Relaxed structures: Zn0.375Cd0.625Se/Zn0.4375Mg0.5625S0.4375Se0.5625 on InP(001)

Each layer is strained to the substrate's lattice, and an alloy is one quasirandom cell.

Bulk Zn0.4375Mg0.5625S0.4375Se0.5625, strained in its (001) plane (9 Mg, 7 S, 9 Se and 7 Zn atoms), relaxed in r2SCAN+rVV10:
32
Lattice="8.3226 0 0 0 8.3226 0 0 0 10.7869" pbc="T T T"
Zn 0.035 4.184 0.528
Mg 4.112 4.11 0.575
Mg 0.018 8.311 0.61
Mg 4.123 0.052 0.706
S 6.274 0.032 1.935
Se 6.317 4.129 1.913
Se 1.991 4.213 2.004
S 2.035 8.286 2.016
Zn 2.047 6.314 3.307
Mg 6.294 6.308 3.285
Mg 1.974 2.021 3.382
Mg 6.355 2.01 3.39
Se 4.107 6.28 4.644
Se 4.157 2.042 4.71
S 0.015 2.048 4.848
Se 0.078 6.272 4.776
Zn 0.079 0.041 6.137
Zn 0.035 4.112 6.058
Mg 4.155 4.18 6.085
Mg 4.052 8.3 6.206
Se 6.327 4.194 7.439
S 1.973 0.015 7.539
Se 2.016 4.141 7.496
Se 6.324 8.287 7.457
Zn 2.041 2.033 8.821
Zn 6.349 6.237 8.79
Zn 1.975 6.283 8.764
Mg 6.285 2.082 8.9
S 4.076 2.042 10.049
Se 4.151 6.278 9.998
S 0.093 2.123 10.143
S 0.01 6.202 10.08

A superlattice of the two layers (15 Cd, 15 Mg, 10 S, 38 Se and 18 Zn atoms), relaxed in r2SCAN:
96
Lattice="8.3226 0 0 0 8.3226 0 0 0 34.2405" pbc="T T T"
Zn 0.014 0.098 0.782
Cd 0.009 4.091 0.764
Cd 4.146 4.132 0.815
Cd 4.154 0.045 0.854
Se 1.948 0.136 2.29
Se 6.378 0.124 2.27
Se 2.063 4.043 2.407
Se 6.253 4.049 2.384
Zn 6.282 2.049 3.801
Zn 2.039 2.05 3.829
Cd 2.021 6.287 3.775
Cd 6.297 6.285 3.77
Se 4.166 1.963 5.114
Se 8.315 2.084 5.245
Se 4.161 6.346 5.283
Se 8.319 6.236 5.428
Zn 4.162 0.034 6.646
Zn 8.318 0.038 6.661
Cd 4.16 4.107 6.675
Zn 8.317 4.119 6.684
Se 2.08 0.018 7.984
Se 6.239 0.018 7.988
Se 1.959 4.165 8.133
Se 6.357 4.166 8.137
Cd 2.025 2.037 9.664
Cd 6.294 2.037 9.666
Cd 2.028 6.309 9.679
Cd 6.29 6.309 9.682
Se 4.159 2.073 11.173
Se 4.159 6.256 11.234
Se 8.321 1.956 11.331
Se 8.321 6.381 11.385
Cd 4.163 0.036 12.826
Zn 8.321 0.039 12.849
Cd 4.162 4.131 12.79
Cd 8.32 4.143 12.796
Se 1.975 0.109 14.306
Se 6.349 0.114 14.31
Se 2.085 4.056 14.391
Se 6.237 4.05 14.396
Zn 2.056 2.061 15.809
Zn 6.27 2.06 15.826
Cd 2.069 6.267 15.808
Cd 6.257 6.267 15.803
Se 4.155 2.021 17.146
Se 0.011 2.107 17.215
Se -0.001 6.204 17.411
Se 4.166 6.283 17.379
Zn 0.014 4.112 18.663
Mg 4.167 4.098 18.651
Mg 0.009 0.035 18.76
Mg 4.158 0.052 18.811
S 6.271 0.044 20.082
Se 6.315 4.099 20.063
Se 2.023 4.168 20.078
S 2.057 8.312 20.111
Zn 2.048 6.301 21.361
Mg 6.288 6.3 21.383
Mg 1.996 2.018 21.497
Mg 6.34 2.002 21.532
Se 4.098 6.279 22.724
Se 4.153 2.034 22.841
Se 0.085 6.273 22.847
S 0.025 2.044 22.94
Zn 0.034 4.117 24.125
Zn 0.087 0.038 24.223
Mg 4.136 4.19 24.162
Mg 4.069 8.283 24.302
Se 6.318 4.193 25.499
Se 6.331 8.287 25.545
S 1.984 0.014 25.619
Se 2.009 4.138 25.572
Zn 1.972 6.28 26.826
Zn 2.041 2.033 26.899
Zn 6.346 6.225 26.855
Mg 6.28 2.094 26.966
S 4.078 2.052 28.127
S 0.01 6.195 28.138
Se 4.147 6.263 28.054
S 0.087 2.114 28.219
Mg 4.102 4.119 29.435
Zn 0.037 4.185 29.376
Mg 4.129 0.034 29.523
Mg 0.029 8.287 29.451
S 6.267 0.005 30.74
Se 6.316 4.151 30.747
S 2.051 8.264 30.836
Se 1.98 4.227 30.869
Mg 6.355 2.001 32.145
Mg 6.279 6.314 32.124
Mg 1.966 1.997 32.178
Zn 2.04 6.329 32.174
Se 4.168 2.076 33.431
Se 4.113 6.262 33.503
S 8.313 1.954 33.596
Se 0.044 6.373 33.633
